Relaxed structures from a DFT study of interstitial N in HfZrO4 (P-1)

They can include metastable forms and reference structures, such as a clean host or a free molecule. Learned potentials proposed many of the starting structures, and made any amorphous part.

A periodic cell (Hf24NO96Zr24, charge +3), relaxed in r2SCAN:
145
Lattice="4.2063 -10.4216 -5.2528 -4.2767 -10.3946 5.2606 -6.9153 -0.0147 -10.4522" pbc="T T T"
Zr -3.64 -10.655 -14.194
O -2.289 -9.061 -13.012
O -4.278 -11.262 -12.259
O -4.306 -6.073 -12.26
Zr -0.945 -10.273 -11.89
Hf -3.13 -7.593 -11.563
Hf -3.172 -12.815 -11.542
O -4.887 -13.854 -11.29
O -4.82 -8.685 -11.27
O -6.759 -16.884 -10.574
O -6.703 -11.693 -10.566
O -1.584 -11.698 -10.568
O -6.687 -6.491 -10.562
O -6.747 -1.349 -10.572
O -2.046 -9.152 -10.355
O -3.897 -12.164 -9.654
O -3.886 -6.928 -9.674
Hf -5.749 -18.259 -9.458
Hf -5.614 -13.229 -9.392
Hf -5.597 -8.016 -9.37
Hf -0.487 -8.023 -9.39
Hf -5.767 -2.921 -9.351
Zr -2.699 -5.421 -8.951
Zr -7.916 -15.809 -8.938
Zr -2.718 -15.846 -8.937
Zr -7.836 -10.629 -8.941
Zr -2.725 -10.638 -8.916
Zr -7.86 -5.473 -8.91
O -4.47 -14.781 -8.692
O 0.674 -9.535 -8.698
O -4.443 -9.532 -8.64
O -4.391 -4.21 -8.637
O -6.32 -16.929 -7.973
O -1.144 -11.781 -7.962
O -1.121 -6.566 -7.987
O -6.18 -1.364 -7.967
O -6.238 -11.776 -7.946
O -6.234 -6.559 -7.947
O -6.762 -14.25 -7.75
O -1.637 -14.282 -7.743
O -6.75 -9.057 -7.698
O -1.623 -9.055 -7.74
O -6.761 -3.857 -7.728
O 1.676 -11.292 -7.063
O -3.443 -16.491 -7.017
O -8.56 -11.329 -7.037
O -3.452 -11.292 -7.008
O -3.427 -6.07 -7.043
O -8.527 -6.043 -6.96
Zr -5.164 -15.415 -6.757
Zr -0.047 -10.192 -6.767
Zr -5.157 -10.175 -6.74
Zr -5.14 -4.975 -6.735
Hf -7.357 -12.864 -6.413
Hf -2.272 -17.993 -6.29
Hf -2.253 -12.809 -6.324
Hf -7.373 -7.592 -6.309
Hf -2.237 -7.583 -6.336
O -3.994 -19.125 -6.106
O 1.151 -8.68 -6.052
O -9.16 -8.552 -6.106
O -3.995 -13.881 -6.046
O -3.968 -8.648 -6.041
O -3.945 -3.462 -6.016
O -9.094 -13.832 -5.92
O -0.702 -11.688 -5.35
O -0.669 -6.474 -5.353
O -5.837 -16.894 -5.348
O -0.701 -16.897 -5.332
O -5.917 -11.733 -5.269
O -5.817 -6.473 -5.319
O -6.333 -14.322 -5.124
O -1.189 -14.339 -5.126
O -6.261 -9.144 -5.068
O -1.167 -9.124 -5.123
O -6.269 -3.918 -5.108
O -1.139 -3.906 -5.122
N -8.991 -10.599 -4.687
O -3.006 -1.704 -4.455
O -3.039 -17.367 -4.435
O -3.016 -12.157 -4.422
O 2.1 -12.153 -4.434
O -8.344 -11.692 -4.45
O -2.978 -6.927 -4.428
O 2.134 -6.944 -4.449
O -8.108 -7.047 -4.332
Hf 0.377 -13.224 -4.151
Hf 0.404 -8.012 -4.153
Hf -4.686 -13.284 -4.148
Hf -4.665 -7.968 -4.144
Hf -4.696 -2.827 -4.115
O -8.701 -9.716 -3.817
Zr -1.821 -15.843 -3.714
Zr -1.814 -10.628 -3.722
Zr -1.784 -5.406 -3.7
Zr -6.541 -10.597 -3.545
O -3.567 -14.774 -3.436
O 1.552 -14.747 -3.449
O -3.587 -9.56 -3.426
O 1.605 -9.508 -3.438
O -3.52 -4.319 -3.417
O -0.25 -16.967 -2.721
O -5.223 -11.807 -2.664
O -0.222 -11.756 -2.738
O -5.349 -6.571 -2.703
O -0.194 -6.538 -2.73
O -0.764 -19.462 -2.49
O -0.752 -14.252 -2.513
O -5.869 -14.244 -2.489
O -0.714 -9.037 -2.508
O -0.701 -3.836 -2.498
O -5.816 -9.056 -2.437
O -7.645 -11.273 -1.893
O -2.565 -16.493 -1.8
O -2.489 -11.254 -1.77
O -2.509 -6.074 -1.786
Zr -4.281 -15.383 -1.499
Zr 0.838 -15.364 -1.547
Zr 0.864 -10.176 -1.522
Zr -4.249 -4.986 -1.5
Zr 0.885 -4.975 -1.517
Zr -4.162 -10.166 -1.42
Hf -1.428 -18.014 -1.103
Hf -1.358 -12.8 -1.082
Hf -1.322 -7.574 -1.086
Hf -1.389 -2.379 -1.115
Hf -6.498 -12.814 -1.027
O -3.089 -13.865 -0.792
O -3.04 -8.64 -0.776
O -3.082 -3.456 -0.797
O -4.935 -11.665 -0.075
O -0.299 -19.538 0.124
O -0.279 -14.327 0.101
O -0.236 -9.116 0.113
O -0.285 -3.958 0.119
O -5.372 -9.106 0.153
O -2.114 -12.133 0.809
O -2.091 -6.959 0.838
Hf -3.842 -13.18 1.109
Hf -3.821 -8.007 1.136
Zr -6.068 -10.596 1.547
O -2.667 -9.551 1.8
O -2.669 -14.676 1.854
O -4.488 -11.736 2.526
Zr -3.375 -10.184 3.723

A periodic cell (Hf24NO96Zr24, charge -2, atomic moments summing to 0.8 μB), relaxed in r2SCAN:
145
Lattice="4.2063 -10.4216 -5.2528 -4.2767 -10.3946 5.2606 -6.9153 -0.0147 -10.4522" pbc="T T T"
Zr -3.533 -10.644 -14.176
O -2.57 -9.057 -12.946
O -4.33 -11.305 -12.253
O -4.316 -6.1 -12.255
Zr -0.893 -10.155 -12.122
Hf -3.154 -12.825 -11.549
Hf -3.139 -7.615 -11.546
O -4.887 -13.906 -11.261
O -4.879 -8.678 -11.267
O -6.763 -16.889 -10.577
O -6.727 -11.705 -10.564
O -1.59 -11.691 -10.585
O -6.713 -6.509 -10.574
O -6.693 -1.324 -10.562
O -2.084 -9.125 -10.341
O -3.976 -17.195 -9.799
O -3.921 -12.158 -9.661
O -3.899 -6.967 -9.645
Hf -5.544 -18.482 -9.357
Hf -5.634 -13.239 -9.359
Hf -5.615 -8.049 -9.372
Hf -5.574 -2.846 -9.363
Hf -0.497 -8.085 -9.328
Zr -2.736 -15.841 -8.962
Zr -2.709 -10.651 -8.968
Zr -7.851 -15.865 -8.925
Zr -7.857 -10.641 -8.916
Zr -2.69 -5.46 -8.946
Zr -7.834 -5.44 -8.948
O -4.45 -9.556 -8.666
O -4.453 -4.407 -8.683
O -4.449 -14.709 -8.627
O 0.737 -9.516 -8.543
O -6.267 -11.782 -7.954
O -1.127 -11.773 -7.969
O -6.25 -6.587 -7.964
O -6.284 -16.976 -7.945
O -1.124 -6.575 -7.938
O -6.288 -1.477 -7.9
O -6.772 -14.275 -7.708
O -1.636 -14.263 -7.729
O -6.749 -9.07 -7.724
O -1.625 -9.082 -7.711
O -6.738 -3.911 -7.711
O -8.564 -6.07 -7.077
O -3.469 -16.503 -7.029
O -3.442 -11.305 -7.033
O 1.688 -11.331 -7.03
O -3.419 -6.103 -7.02
O -8.537 -11.267 -6.946
Zr -5.185 -15.406 -6.733
Zr -5.175 -10.203 -6.737
Zr -0.023 -10.204 -6.725
Zr -5.14 -4.989 -6.741
Hf -2.421 -18.113 -6.37
Hf -7.391 -12.821 -6.281
Hf -2.283 -12.814 -6.317
Hf -7.37 -7.551 -6.342
Hf -2.251 -7.605 -6.303
O -9.126 -8.556 -6.094
O -3.956 -3.452 -6.057
O -9.137 -13.869 -6.033
O -3.992 -13.88 -6.021
O -3.968 -8.698 -6.024
O 1.167 -8.685 -6.014
O -3.928 -19.301 -5.723
O -0.772 -16.95 -5.395
O -5.791 -6.477 -5.355
O -5.841 -16.916 -5.315
O -5.837 -11.667 -5.336
O -0.705 -11.721 -5.34
O -0.685 -6.495 -5.34
O -6.295 -14.369 -5.104
O -1.182 -14.368 -5.118
O -6.321 -9.082 -5.108
O -1.151 -9.148 -5.106
O -6.268 -3.918 -5.1
O -1.147 -3.935 -5.124
O -3.091 -17.344 -4.437
O -3.028 -12.157 -4.417
O 2.116 -12.155 -4.434
O -3.007 -6.953 -4.42
O 2.117 -6.941 -4.435
O -2.988 -1.722 -4.436
O -8.036 -12.349 -4.342
Hf 0.402 -13.242 -4.155
Hf -4.773 -13.201 -4.115
Hf -4.721 -8.045 -4.124
Hf 0.426 -8.041 -4.136
Hf -4.702 -2.794 -4.143
N -9.191 -10.161 -3.902
Zr -1.876 -15.874 -3.737
Zr -1.816 -10.654 -3.702
Zr -7.135 -10.526 -3.71
Zr -1.816 -5.433 -3.712
O 1.559 -14.744 -3.457
O -3.584 -14.723 -3.413
O 1.596 -9.552 -3.443
O -3.504 -9.533 -3.429
O -3.548 -4.334 -3.439
O -0.276 -16.979 -2.762
O -8.222 -8.666 -2.811
O -5.387 -6.571 -2.762
O -5.35 -11.793 -2.683
O -0.224 -11.784 -2.731
O -0.233 -6.569 -2.732
O -0.749 -19.471 -2.485
O -5.898 -14.271 -2.475
O -0.745 -14.268 -2.493
O -5.749 -9.085 -2.474
O -0.713 -9.064 -2.496
O -0.719 -3.862 -2.504
O -2.582 -16.506 -1.801
O -7.673 -11.262 -1.796
O -2.526 -11.31 -1.791
O -2.551 -6.103 -1.804
Zr -4.292 -15.389 -1.5
Zr 0.833 -15.402 -1.531
Zr -4.271 -10.217 -1.507
Zr 0.875 -10.203 -1.531
Zr -4.293 -5.013 -1.509
Zr 0.874 -4.992 -1.534
Hf -1.38 -18.012 -1.073
Hf -6.498 -12.775 -1.086
Hf -1.365 -12.813 -1.075
Hf -1.368 -7.606 -1.085
Hf -1.343 -2.398 -1.073
O -3.09 -13.881 -0.779
O -3.062 -8.703 -0.786
O -3.065 -3.494 -0.797
O -4.93 -11.7 -0.078
O -0.343 -19.51 0.104
O -0.287 -14.331 0.13
O -5.396 -9.154 0.146
O -0.276 -9.14 0.122
O -0.242 -3.935 0.11
O -2.126 -12.156 0.84
O -2.132 -6.942 0.793
Hf -3.853 -13.222 1.118
Hf -3.848 -8.034 1.091
Zr -6.056 -10.622 1.574
O -2.685 -14.741 1.814
O -2.668 -9.543 1.829
O -4.478 -11.76 2.542
Zr -3.343 -10.153 3.806

A periodic cell (Hf24NO96Zr24, atomic moments summing to 0.8 μB), relaxed in r2SCAN:
145
Lattice="4.2063 -10.4216 -5.2528 -4.2767 -10.3946 5.2606 -6.9153 -0.0147 -10.4522" pbc="T T T"
Zr -3.567 -10.642 -14.18
O -2.455 -9.075 -12.958
O -4.307 -11.294 -12.259
O -4.321 -6.095 -12.256
Zr -0.95 -10.221 -11.918
Hf -3.162 -12.825 -11.552
Hf -3.142 -7.604 -11.557
O -4.882 -13.883 -11.266
O -4.853 -8.688 -11.264
O -6.768 -16.881 -10.578
O -6.718 -11.697 -10.559
O -1.588 -11.695 -10.566
O -6.701 -6.497 -10.567
O -6.668 -1.287 -10.555
O -2.055 -9.151 -10.332
O -3.986 -17.251 -9.753
O -3.907 -12.161 -9.651
O -3.884 -6.97 -9.654
Hf -5.716 -18.361 -9.439
Hf -5.63 -13.232 -9.358
Hf -5.613 -8.032 -9.367
Hf -0.476 -8.039 -9.362
Hf -5.564 -2.839 -9.361
Zr -7.888 -15.825 -8.921
Zr -2.737 -15.85 -8.95
Zr -7.845 -10.636 -8.914
Zr -2.725 -10.648 -8.921
Zr -7.827 -5.428 -8.939
Zr -2.692 -5.45 -8.947
O -4.447 -9.543 -8.651
O -4.448 -4.397 -8.673
O -4.451 -14.725 -8.639
O 0.697 -9.542 -8.647
O -6.313 -16.964 -7.958
O -1.131 -11.781 -7.961
O -6.245 -6.57 -7.951
O -1.112 -6.571 -7.961
O -6.26 -11.772 -7.945
O -6.216 -1.39 -7.925
O -6.769 -14.267 -7.714
O -1.632 -14.271 -7.727
O -6.75 -9.055 -7.717
O -1.619 -9.065 -7.721
O -6.729 -3.861 -7.714
O -3.476 -16.548 -7.048
O -8.547 -11.264 -6.956
O -3.439 -11.295 -7.012
O 1.7 -11.296 -7.037
O -8.552 -6.053 -7.045
O -3.413 -6.091 -7.016
Zr -5.181 -15.407 -6.742
Zr -5.171 -10.185 -6.733
Zr -0.034 -10.199 -6.747
Zr -5.143 -4.993 -6.739
Hf -2.282 -18.025 -6.304
Hf -7.393 -12.82 -6.291
Hf -2.267 -12.811 -6.311
Hf -7.383 -7.561 -6.325
Hf -2.248 -7.602 -6.307
O 1.144 -8.664 -6.053
O -9.147 -8.566 -6.095
O -9.13 -13.865 -6.026
O -3.973 -13.9 -6.022
O -3.972 -8.675 -6.021
O -3.961 -3.456 -6.042
O -3.978 -19.14 -5.939
O -0.719 -16.903 -5.352
O -5.842 -16.918 -5.33
O -5.807 -11.685 -5.325
O -0.696 -11.698 -5.343
O -5.807 -6.487 -5.33
O -0.683 -6.483 -5.344
O -6.284 -14.368 -5.108
O -1.168 -14.341 -5.115
O -6.31 -9.125 -5.097
O -1.157 -9.138 -5.108
O -6.27 -3.921 -5.096
O -1.154 -3.917 -5.123
O -3.04 -17.346 -4.413
O -8.029 -12.335 -4.352
O -3.014 -12.163 -4.41
O 2.128 -12.142 -4.432
O -3 -6.95 -4.408
O 2.121 -6.94 -4.444
O -2.997 -1.724 -4.434
Hf 0.403 -13.217 -4.152
Hf -4.738 -13.236 -4.127
Hf -4.717 -8.027 -4.119
Hf 0.416 -8.028 -4.143
Hf -4.7 -2.821 -4.123
N -9.001 -9.959 -3.963
Zr -1.843 -15.833 -3.708
Zr -6.932 -10.655 -3.708
Zr -1.818 -10.64 -3.705
Zr -1.803 -5.427 -3.71
O 1.562 -14.731 -3.454
O -3.573 -14.736 -3.414
O -3.538 -9.542 -3.426
O 1.603 -9.53 -3.44
O -3.535 -4.329 -3.427
O -8.365 -9.007 -3.172
O -0.262 -16.964 -2.739
O -5.368 -11.782 -2.7
O -0.224 -11.766 -2.728
O -5.361 -6.559 -2.716
O -0.223 -6.562 -2.733
O -0.761 -19.457 -2.5
O -5.887 -14.259 -2.476
O -0.743 -14.25 -2.497
O -5.799 -9.057 -2.459
O -0.714 -9.055 -2.494
O -0.716 -3.842 -2.501
O -2.573 -16.472 -1.79
O -2.532 -11.284 -1.783
O -7.701 -11.248 -1.8
O -2.524 -6.076 -1.787
Zr -4.299 -15.377 -1.494
Zr 0.841 -15.377 -1.537
Zr -4.259 -10.184 -1.492
Zr 0.868 -10.191 -1.524
Zr -4.254 -4.979 -1.501
Zr 0.867 -4.98 -1.523
Hf -1.418 -17.997 -1.098
Hf -6.52 -12.778 -1.071
Hf -1.371 -12.794 -1.073
Hf -1.355 -7.593 -1.082
Hf -1.331 -2.379 -1.075
O -3.097 -13.861 -0.785
O -3.07 -8.666 -0.788
O -3.055 -3.454 -0.797
O -4.944 -11.679 -0.086
O -0.371 -19.5 0.093
O -0.285 -14.323 0.121
O -0.262 -9.129 0.119
O -0.242 -3.917 0.114
O -5.39 -9.124 0.151
O -2.123 -12.145 0.835
O -2.107 -6.939 0.814
Hf -3.855 -13.205 1.111
Hf -3.824 -8.014 1.113
Zr -6.062 -10.615 1.56
O -2.695 -14.724 1.816
O -2.665 -9.54 1.813
O -4.473 -11.745 2.536
Zr -3.374 -10.158 3.754

A periodic cell (Hf24NO96Zr24, charge +2, atomic moments summing to 0.8 μB), relaxed in r2SCAN:
145
Lattice="4.2063 -10.4216 -5.2528 -4.2767 -10.3946 5.2606 -6.9153 -0.0147 -10.4522" pbc="T T T"
Zr -3.608 -10.672 -14.184
O -2.514 -9.084 -12.971
O -4.357 -11.419 -12.282
O -4.309 -6.113 -12.272
Zr -0.895 -10.182 -12.006
Hf -3.013 -12.75 -11.567
Hf -3.148 -7.626 -11.551
O -4.861 -8.713 -11.251
O -4.668 -14.235 -11.248
N -4.054 -15.441 -10.968
O -6.772 -16.908 -10.577
O -6.697 -11.725 -10.552
O -1.557 -11.675 -10.587
O -6.707 -6.493 -10.559
O -6.686 -1.308 -10.56
O -2.059 -9.15 -10.356
O -3.934 -12.183 -9.728
O -3.918 -6.963 -9.651
Hf -5.647 -18.449 -9.355
Hf -0.503 -8.05 -9.384
Hf -5.62 -8.043 -9.355
Hf -5.579 -2.834 -9.373
Hf -5.659 -13.198 -9.281
Zr -2.767 -15.833 -8.969
Zr -2.72 -10.654 -8.952
Zr -7.81 -5.379 -8.977
Zr -7.872 -15.865 -8.914
Zr -7.858 -10.633 -8.908
Zr -2.697 -5.453 -8.945
O -4.445 -9.562 -8.656
O 0.681 -9.549 -8.682
O -4.449 -4.373 -8.662
O -4.458 -14.681 -8.598
O -6.275 -16.982 -7.96
O -1.133 -11.786 -7.971
O -1.114 -6.59 -7.96
O -6.262 -11.794 -7.926
O -6.387 -6.591 -7.922
O -6.203 -1.368 -7.94
O -6.79 -14.267 -7.716
O -1.625 -14.282 -7.729
O -6.724 -9.105 -7.692
O -1.634 -9.086 -7.735
O -6.737 -3.855 -7.71
O -3.443 -11.34 -7.054
O 1.689 -11.305 -7.052
O -3.455 -16.478 -7.024
O -8.558 -11.27 -6.976
O -3.428 -6.115 -7.028
Zr -0.049 -10.219 -6.766
Zr -5.187 -15.402 -6.719
Zr -5.124 -10.221 -6.727
O -8.536 -5.892 -6.728
Zr -5.115 -4.989 -6.725
Hf -2.295 -18.005 -6.348
Hf -7.409 -12.812 -6.276
Hf -2.268 -12.838 -6.317
Hf -2.241 -7.616 -6.314
Hf -7.305 -7.736 -6.228
O -9.127 -8.595 -6.07
O -4.016 -19.069 -6.045
O -9.129 -13.879 -6.004
O -3.99 -13.893 -6.002
O -3.967 -8.687 -6.019
O 1.145 -8.702 -6.037
O -3.921 -3.479 -6.035
O -0.733 -16.916 -5.355
O -0.7 -11.716 -5.35
O -5.867 -16.905 -5.321
O -5.832 -11.696 -5.315
O -5.807 -6.486 -5.337
O -0.671 -6.505 -5.342
O -1.179 -14.357 -5.126
O -6.319 -14.343 -5.093
O -1.165 -9.152 -5.112
O -6.28 -9.144 -5.099
O -6.187 -3.865 -5.081
O -1.131 -3.941 -5.113
O 2.108 -12.164 -4.453
O -3.066 -17.368 -4.435
O -8.139 -12.181 -4.377
O -3.022 -12.154 -4.412
O 2.126 -6.979 -4.425
O -2.991 -6.948 -4.415
O -2.958 -1.744 -4.424
O -8.064 -7.092 -4.311
Hf 0.387 -13.221 -4.175
Hf -4.748 -13.226 -4.122
Hf -4.7 -8.006 -4.11
Hf 0.402 -8.046 -4.13
Hf -4.657 -2.827 -4.101
Zr -1.92 -15.853 -3.764
Zr -6.952 -10.652 -3.67
Zr -1.832 -10.638 -3.708
Zr -1.792 -5.439 -3.698
O -3.603 -14.76 -3.426
O 1.525 -14.75 -3.364
O -8.714 -9.587 -3.443
O 1.59 -9.558 -3.427
O -3.55 -9.525 -3.407
O -3.509 -4.335 -3.406
O -0.28 -16.963 -2.749
O -5.361 -11.767 -2.699
O -0.247 -11.779 -2.727
O -5.355 -6.555 -2.723
O -0.214 -6.574 -2.724
O -0.762 -19.453 -2.502
O -5.879 -14.266 -2.47
O -0.849 -14.231 -2.524
O -5.864 -9.053 -2.488
O -0.716 -9.06 -2.48
O -0.694 -3.851 -2.498
O -2.539 -16.48 -1.783
O -7.662 -11.277 -1.762
O -2.546 -11.257 -1.772
O -2.513 -6.093 -1.766
Zr 0.515 -15.428 -1.613
Zr -4.296 -15.397 -1.485
Zr -4.288 -10.176 -1.494
Zr 0.866 -10.205 -1.518
Zr -4.26 -5.002 -1.506
Zr 0.884 -4.993 -1.538
Hf -1.439 -18.049 -1.061
Hf -6.488 -12.797 -1.058
Hf -1.417 -12.754 -1.068
Hf -1.348 -7.602 -1.07
Hf -1.348 -2.385 -1.095
O -3.096 -13.871 -0.785
O -3.072 -8.655 -0.771
O -3.052 -3.486 -0.78
O -4.918 -11.683 -0.084
O -0.299 -19.556 0.113
O -0.219 -14.312 0.075
O -5.409 -9.125 0.125
O -0.27 -9.136 0.137
O -0.257 -3.935 0.116
O -2.114 -12.151 0.835
O -2.105 -6.919 0.909
Hf -3.854 -13.219 1.119
Hf -3.836 -8.027 1.093
Zr -6.065 -10.616 1.543
O -2.666 -14.735 1.808
O -2.672 -9.543 1.806
O -4.477 -11.747 2.533
Zr -3.391 -10.182 3.732

A periodic cell (Hf12NO48Zr12, charge -1), relaxed in r2SCAN:
73
Lattice="-6.0065 5.1987 -5.2178 -6.0416 -5.2094 -5.2139 -3.3502 0.0228 10.493" pbc="T T T"
O -8.52 -0.899 -6.981
Zr -10.261 0.179 -6.722
Hf -7.367 -2.43 -6.292
Hf -7.35 2.788 -6.31
O -9.087 1.738 -6.042
O -10.929 -1.3 -5.302
O -6.278 -3.975 -5.099
O -6.253 1.243 -5.109
O -11.394 1.257 -5.078
O -8.122 -1.775 -4.377
O -8.074 3.403 -4.38
Hf -9.84 -2.841 -4.096
Hf -9.826 2.371 -4.099
Zr -6.92 -0.251 -3.706
Zr -12.054 -0.236 -3.663
O -8.66 0.84 -3.43
O -10.472 -1.377 -2.693
O -5.303 -1.356 -2.718
O -5.323 3.801 -2.7
O -5.831 -3.854 -2.489
O -5.845 1.327 -2.485
O -10.954 1.353 -2.456
O -7.634 -0.9 -1.793
O -7.607 4.321 -1.766
O -12.76 -0.888 -1.725
O -2.454 -0.799 -1.672
Zr -9.371 0.197 -1.497
Zr -4.238 0.229 -1.481
Zr -14.496 0.205 -1.437
Hf -6.467 -2.405 -1.081
Hf -6.462 2.795 -1.059
O -8.178 -3.495 -0.788
O -8.173 1.726 -0.786
O -3.06 1.752 -0.762
O -10.031 -1.328 -0.095
O -4.897 -1.302 -0.091
O -10.443 1.18 0.124
O -5.371 1.269 0.129
O -7.248 -1.738 0.762
O -7.211 3.452 0.844
O -12.343 -1.79 0.854
Hf -8.937 -2.832 1.112
Hf -8.959 2.383 1.124
Zr -6.036 -0.261 1.53
Zr -0.887 -0.249 1.52
Zr -11.178 -0.254 1.555
O -12.98 0.705 1.817
O -2.626 0.845 1.796
O -7.752 0.893 1.824
O -7.762 -4.328 1.85
O -9.595 -1.381 2.518
O -4.422 -1.354 2.523
O -9.505 3.84 2.587
O -10.061 -3.857 2.787
O -10.07 1.333 2.768
O -4.938 1.336 2.756
O -6.83 -0.993 3.281
Zr -8.465 0.185 3.721
Zr -3.348 0.199 3.729
Hf -5.561 2.784 4.173
Hf -5.594 -2.391 4.266
O -7.307 -3.452 4.491
O -7.267 1.679 4.481
O -9.199 -1.299 5.145
O -3.954 -1.277 5.142
O -9.11 3.905 5.175
O -4.452 1.263 5.375
O -6.621 -1.099 5.657
Hf -8.009 -2.8 6.389
N -5.993 -2.194 6.444
Hf -8.038 2.369 6.372
Zr -5.112 -0.21 6.854
O -6.823 0.968 7.178

A periodic cell (Hf12NO48Zr12, charge -1), relaxed in r2SCAN:
73
Lattice="-6.0065 5.1987 -5.2178 -6.0416 -5.2094 -5.2139 -3.3502 0.0228 10.493" pbc="T T T"
O -8.523 -0.922 -6.985
Zr -10.23 0.232 -6.683
Hf -7.321 -2.402 -6.278
Hf -7.328 2.801 -6.271
O -9.022 1.71 -5.929
O -10.9 -1.293 -5.284
O -6.301 -3.935 -5.087
O -11.372 1.276 -5.063
O -6.236 1.309 -5.055
O -8.106 -1.74 -4.373
O -8.091 3.475 -4.383
Hf -9.803 -2.818 -4.094
Hf -9.805 2.383 -4.075
Zr -12.024 -0.253 -3.658
Zr -6.894 -0.224 -3.655
O -8.621 0.89 -3.36
O -5.317 -1.365 -2.679
O -10.423 -1.347 -2.671
O -5.295 3.852 -2.697
O -5.821 -3.861 -2.471
O -5.795 1.354 -2.457
O -10.944 1.349 -2.446
O -12.809 -1.024 -1.851
O -2.502 -0.904 -1.791
O -7.614 4.319 -1.762
O -7.627 -0.886 -1.736
Zr -14.495 0.205 -1.492
Zr -9.348 0.23 -1.454
Zr -4.219 0.21 -1.488
Hf -6.444 -2.392 -1.052
Hf -6.428 2.82 -1.057
O -8.176 -3.462 -0.755
O -8.133 1.732 -0.762
O -3.014 1.726 -0.772
N -12.992 1.243 -0.446
O -10.017 -1.277 -0.05
O -4.878 -1.285 -0.076
O -10.415 1.287 0.206
O -5.34 1.281 0.152
O -7.191 3.476 0.797
O -12.353 -1.681 0.854
O -7.196 -1.744 0.875
Hf -8.894 2.398 1.142
Hf -8.918 -2.82 1.156
Zr -0.881 -0.221 1.542
Zr -11.14 -0.199 1.61
Zr -6.002 -0.209 1.57
O -7.762 -4.369 1.806
O -2.603 0.879 1.834
O -7.73 0.9 1.852
O -12.793 0.971 2.03
O -4.414 -1.353 2.53
O -9.559 3.844 2.544
O -9.553 -1.337 2.563
O -10.108 -3.845 2.758
O -10.025 1.363 2.825
O -4.894 1.382 2.766
O -6.637 -0.717 3.506
Zr -3.34 0.221 3.751
Zr -8.44 0.25 3.792
O -7.756 -2.895 4.05
Hf -5.62 -2.403 4.204
Hf -5.539 2.83 4.182
O -7.262 1.759 4.511
O -4.015 -1.282 5.149
O -9.192 -1.181 5.216
O -9.121 3.944 5.177
O -4.453 1.285 5.384
O -6.373 -1.687 6.045
Hf -8.026 -2.854 6.31
Hf -8.013 2.419 6.385
Zr -5.13 -0.21 6.784
O -6.845 0.906 7.089

A periodic cell (Hf12NO48Zr12, charge +1), relaxed in r2SCAN:
73
Lattice="-6.0065 5.1987 -5.2178 -6.0416 -5.2094 -5.2139 -3.3502 0.0228 10.493" pbc="T T T"
O -8.532 -0.933 -7.022
Zr -10.26 0.177 -6.737
Hf -7.355 -2.407 -6.283
O -9.013 1.615 -5.96
O -10.939 -1.291 -5.326
O -6.269 -3.946 -5.081
O -11.376 1.287 -5.075
O -6.245 1.262 -5.117
O -8.126 3.517 -4.529
O -8.146 -1.728 -4.431
Hf -9.837 -2.827 -4.113
Hf -9.799 2.388 -4.138
Hf -4.724 -2.839 -4.041
Zr -12.049 -0.21 -3.678
Zr -6.954 -0.226 -3.707
O -8.629 0.926 -3.364
O -10.47 -1.35 -2.71
O -5.408 -1.31 -2.712
O -5.339 3.826 -2.729
O -5.831 -3.842 -2.458
O -10.955 1.356 -2.458
O -5.857 1.372 -2.488
O -2.739 -1.062 -1.948
O -7.674 -0.892 -1.774
O -7.65 4.3 -1.818
O -12.754 -0.851 -1.736
Zr -9.359 0.225 -1.474
Zr -4.37 0.286 -1.509
Zr -14.454 0.246 -1.415
Hf -6.465 -2.381 -1.065
Hf -6.486 2.839 -1.063
O -8.161 -3.473 -0.753
O -3.019 1.649 -0.786
O -8.188 1.744 -0.737
O -10.019 -1.258 -0.069
O -4.901 -1.253 -0.108
O -5.392 1.302 0.142
O -10.51 1.309 0.18
O -12.317 -1.782 0.846
O -7.196 -1.721 0.849
O -7.232 3.508 0.832
Hf -8.888 -2.77 1.131
Hf -8.915 2.386 1.154
Zr -0.898 -0.248 1.489
Zr -11.163 -0.237 1.567
Zr -5.999 -0.211 1.57
O -12.966 0.713 1.763
O -7.71 0.883 1.849
O -2.602 0.903 1.819
O -7.77 -4.298 1.873
O -4.413 -1.366 2.516
O -9.549 -1.382 2.567
O -9.6 3.88 2.551
O -10.09 -3.865 2.799
O -9.981 1.289 2.768
O -4.911 1.362 2.756
O -6.685 -0.872 3.54
Zr -3.321 0.242 3.714
Zr -8.435 0.191 3.772
Hf -5.515 -2.428 4.142
Hf -10.664 2.719 4.133
Hf -5.554 2.837 4.157
O -7.275 -3.398 4.52
O -7.267 1.75 4.451
O -9.104 3.917 5.133
O -9.134 -1.287 5.186
O -4.038 -1.234 5.151
O -4.433 1.338 5.361
O -6.278 -1.718 6.265
Hf -8.018 2.414 6.338
Zr -5.015 -0.038 6.753
O -6.843 0.897 7.076
N -6.26 -2.22 7.718
